Relaxed surfaces of BaSe8Ac9Ge2 (P4/nmm)

Miller indices refer to the conventional cell with roughly a = 6.4 Å, c = 32.2 Å. A slab's termination, or an adsorbate's site, needn't be the most stable one. Unless it was free, the lattice is the bulk crystal's, which may come from another functional.

A (001) slab with Ba2Se2 beyond the crystal's formula (Ac18Ba4Ge4Se18), relaxed in r2SCAN:
44
Lattice="6.3914 0 0 0 6.3914 0 0 0 47.9832" pbc="T T F"
Ba 0 0 7.964
Se 3.196 0 8.041
Se 0 3.196 7.973
Ba 3.196 3.196 7.964
Se 0 0 11.16
Ac 3.196 0 11.232
Se 3.196 3.196 11.16
Ac 0 3.196 11.262
Ac 0 0 14.38
Se 3.196 0 14.417
Ge 0 3.196 14.396
Ac 3.196 3.196 14.38
Ac 0 3.196 17.509
Se 0 0 17.597
Se 3.196 3.196 17.597
Ac 3.196 0 17.653
Ac 0 0 20.806
Ge 3.196 0 20.776
Se 0 3.196 20.782
Ac 3.196 3.196 20.806
Ac 3.196 0 23.926
Se 0 0 23.992
Se 3.196 3.196 23.992
Ac 0 3.196 24.058
Ac 0 0 27.177
Se 3.196 0 27.201
Ge 0 3.196 27.207
Ac 3.196 3.196 27.177
Ac 0 3.196 30.331
Se 0 0 30.386
Se 3.196 3.196 30.386
Ac 3.196 0 30.474
Ac 0 0 33.603
Ge 3.196 0 33.587
Se 0 3.196 33.566
Ac 3.196 3.196 33.603
Ac 3.196 0 36.722
Se 0 0 36.823
Ac 0 3.196 36.751
Se 3.196 3.196 36.823
Se 0 3.196 39.942
Ba 0 0 40.019
Se 3.196 0 40.01
Ba 3.196 3.196 40.019

A (001) slab with Ac3BaSe4 beyond the crystal's formula (Ac30Ba4Ge6Se28), relaxed in r2SCAN:
68
Lattice="6.3914 0 0 0 6.3914 0 0 0 67.3145" pbc="T T F"
Se 0 0 7.857
Se 3.196 3.196 7.857
Ac 3.196 0 8.17
Ac 0 3.196 8.194
Ac 0 0 11.15
Ac 3.196 3.196 11.15
Ge 3.196 0 11.19
Se 0 3.196 11.222
Ac 3.196 0 14.297
Ac 0 3.196 14.337
Se 0 0 14.366
Se 3.196 3.196 14.366
Ba 0 0 17.615
Se 3.196 0 17.648
Se 0 3.196 17.554
Ba 3.196 3.196 17.615
Se 0 0 20.852
Ac 3.196 0 20.872
Ac 0 3.196 20.93
Se 3.196 3.196 20.852
Ac 0 0 24.047
Ac 3.196 3.196 24.047
Se 3.196 0 24.06
Ge 0 3.196 24.057
Ac 0 3.196 27.174
Se 0 0 27.262
Ac 3.196 0 27.317
Se 3.196 3.196 27.262
Ge 3.196 0 30.442
Se 0 3.196 30.448
Ac 0 0 30.468
Ac 3.196 3.196 30.468
Ac 3.196 0 33.588
Se 0 0 33.657
Ac 0 3.196 33.726
Se 3.196 3.196 33.657
Ac 0 0 36.846
Ac 3.196 3.196 36.846
Se 3.196 0 36.866
Ge 0 3.196 36.873
Ac 0 3.196 39.998
Se 0 0 40.053
Ac 3.196 0 40.141
Se 3.196 3.196 40.053
Ac 0 0 43.268
Ge 3.196 0 43.258
Se 0 3.196 43.255
Ac 3.196 3.196 43.268
Ac 3.196 0 46.385
Ac 0 3.196 46.442
Se 0 0 46.463
Se 3.196 3.196 46.463
Ba 0 0 49.7
Se 0 3.196 49.667
Ba 3.196 3.196 49.7
Se 3.196 0 49.76
Se 0 0 52.948
Se 3.196 3.196 52.948
Ac 3.196 0 52.977
Ac 0 3.196 53.018
Se 3.196 0 56.093
Ge 0 3.196 56.125
Ac 0 0 56.165
Ac 3.196 3.196 56.165
Ac 3.196 0 59.12
Ac 0 3.196 59.144
Se 0 0 59.458
Se 3.196 3.196 59.458

A (001) slab with Ac2Se2 beyond the crystal's formula (Ac20Ba2Ge4Se18), relaxed in r2SCAN:
44
Lattice="6.3914 0 0 0 6.3914 0 0 0 48.0348" pbc="T T F"
Se 0 0 7.866
Se 3.196 3.196 7.866
Ac 3.196 0 8.185
Ac 0 3.196 8.167
Ac 0 0 11.147
Ac 3.196 3.196 11.147
Se 3.196 0 11.236
Ge 0 3.196 11.189
Ac 0 3.196 14.309
Se 0 0 14.369
Ac 3.196 0 14.442
Se 3.196 3.196 14.369
Ac 0 0 17.577
Ge 3.196 0 17.575
Se 0 3.196 17.568
Ac 3.196 3.196 17.577
Ac 3.196 0 20.706
Se 0 0 20.773
Ac 0 3.196 20.762
Se 3.196 3.196 20.773
Ba 0 0 24.017
Se 0 3.196 23.981
Ba 3.196 3.196 24.017
Se 3.196 0 24.054
Se 0 0 27.262
Ac 3.196 0 27.273
Ac 0 3.196 27.329
Se 3.196 3.196 27.262
Ac 0 0 30.457
Se 3.196 0 30.467
Ge 0 3.196 30.46
Ac 3.196 3.196 30.457
Ac 0 3.196 33.593
Se 0 0 33.666
Ac 3.196 0 33.726
Se 3.196 3.196 33.666
Ge 3.196 0 36.846
Se 0 3.196 36.799
Ac 0 0 36.888
Ac 3.196 3.196 36.888
Ac 0 3.196 39.85
Ac 3.196 0 39.868
Se 0 0 40.169
Se 3.196 3.196 40.169

A (001) slab with Ba4Se2 beyond the crystal's formula (Ac36Ba8Ge8Se34), relaxed in r2SCAN:
86
Lattice="9.0388 0 0 0 9.0388 0 0 0 47.9832" pbc="T T F"
Ba 0.018 0.018 7.947
Ba 4.501 0.018 7.947
Ba 0.018 4.501 7.947
Ba 4.501 4.501 7.947
Se 6.779 2.26 8.03
Se 2.26 6.779 8.03
Se 6.779 6.779 8.02
Ac 6.779 2.26 11.218
Se 4.521 4.521 11.164
Se 9.037 4.521 11.164
Ac 2.26 6.779 11.218
Se 4.521 9.037 11.164
Se 9.037 9.037 11.164
Ac 2.26 2.26 11.294
Ac 6.779 6.779 11.267
Ge 2.26 2.26 14.387
Se 6.779 2.26 14.403
Ac 4.524 4.524 14.38
Ac 9.034 4.524 14.38
Se 2.26 6.779 14.404
Ge 6.779 6.779 14.408
Ac 4.524 9.034 14.38
Ac 9.034 9.034 14.38
Ac 2.26 2.26 17.509
Ac 6.779 6.779 17.51
Se 0 0 17.598
Se 4.519 0 17.598
Se 0 4.519 17.598
Se 4.519 4.519 17.598
Ac 6.779 2.26 17.652
Ac 2.26 6.779 17.652
Ac 0 0 20.803
Ac 4.519 0 20.803
Se 2.26 2.26 20.78
Ge 6.779 2.26 20.776
Ac 0 4.519 20.803
Ac 4.519 4.519 20.803
Ge 2.26 6.779 20.776
Se 6.779 6.779 20.787
Ac 6.779 2.26 23.919
Ac 2.26 6.779 23.922
Se 0 0 23.992
Se 4.52 0 23.992
Se 0 4.519 23.992
Se 4.52 4.519 23.992
Ac 2.26 2.26 24.061
Ac 6.779 6.779 24.064
Ac 0 0 27.18
Ac 4.519 0 27.18
Ge 2.26 2.26 27.207
Se 6.779 2.26 27.196
Ac 0 4.52 27.18
Ac 4.519 4.52 27.18
Se 2.26 6.779 27.203
Ge 6.779 6.779 27.208
Ac 2.26 2.26 30.331
Ac 6.779 6.779 30.332
Se 0 0 30.386
Se 4.519 0 30.386
Se 0 4.52 30.386
Se 4.519 4.52 30.386
Ac 6.779 2.26 30.473
Ac 2.26 6.779 30.475
Ac 4.524 0.004 33.604
Ac 9.034 0.004 33.604
Se 2.26 2.26 33.579
Ge 6.779 2.26 33.575
Ac 4.524 4.515 33.604
Ac 9.034 4.515 33.604
Ge 2.26 6.779 33.596
Se 6.779 6.779 33.58
Ac 6.779 2.26 36.716
Ac 2.26 6.779 36.69
Se 4.521 0.002 36.819
Se 9.037 0.002 36.819
Ac 2.26 2.26 36.765
Se 4.521 4.518 36.819
Se 9.037 4.518 36.819
Ac 6.779 6.779 36.766
Se 2.26 2.26 39.953
Se 6.779 2.26 39.963
Ba 0.018 4.537 40.036
Ba 4.501 4.537 40.036
Se 6.779 6.779 39.953
Ba 0.018 9.021 40.036
Ba 4.501 9.021 40.036
